Relaxed surfaces of ThAu2Si2 (I4/mmm)

Miller indices refer to the conventional cell with roughly a = 4.3 Å, c = 10.3 Å. A slab's termination, or an adsorbate's site, needn't be the most stable one. Unless it was free, the lattice is the bulk crystal's, which may come from another functional.

A (112) slab (6 Au, 6 Si and 3 Th atoms), relaxed in RPBE:
15
Lattice="5.9843 0 0 0 6.2136 0 0 0 22.1405" pbc="T T F"
Si 3.207 0 7.898
Au 1.341 1.664 8.325
Au 1.341 4.549 8.325
Th 4.276 3.107 8.615
Si 5.377 0 8.774
Si 1.737 3.107 10.485
Th 2.758 0 11.07
Au 5.751 1.454 11.07
Au 5.751 4.76 11.07
Si 3.78 3.107 11.655
Si 0.139 0 13.366
Th 1.241 3.107 13.526
Au 4.176 1.664 13.816
Au 4.176 4.549 13.816
Si 2.31 0 14.243

A (112) slab with CO added as an adsorbate (6 Au, 1 C, 1 O, 6 Si and 3 Th atoms), relaxed in RPBE with the first 9 atoms held:
17
Lattice="5.9843 0 0 0 6.2136 0 0 0 22.1405" pbc="T T F"
Si 3.207 0 6.648
Au 1.341 1.664 7.075
Au 1.341 4.549 7.075
Th 4.276 3.107 7.365
Si 5.377 0 7.524
Si 1.737 3.107 9.235
Th 2.758 0 9.82
Au 5.751 1.454 9.82
Au 5.751 4.76 9.82
Si 3.78 3.105 10.411
Si 0.13 6.21 12.093
Th 1.256 3.103 12.353
Au 4.167 1.644 12.562
Au 4.18 4.554 12.565
Si 2.291 6.202 13.005
C 1.992 3.127 14.901
O 2.261 3.136 16.017
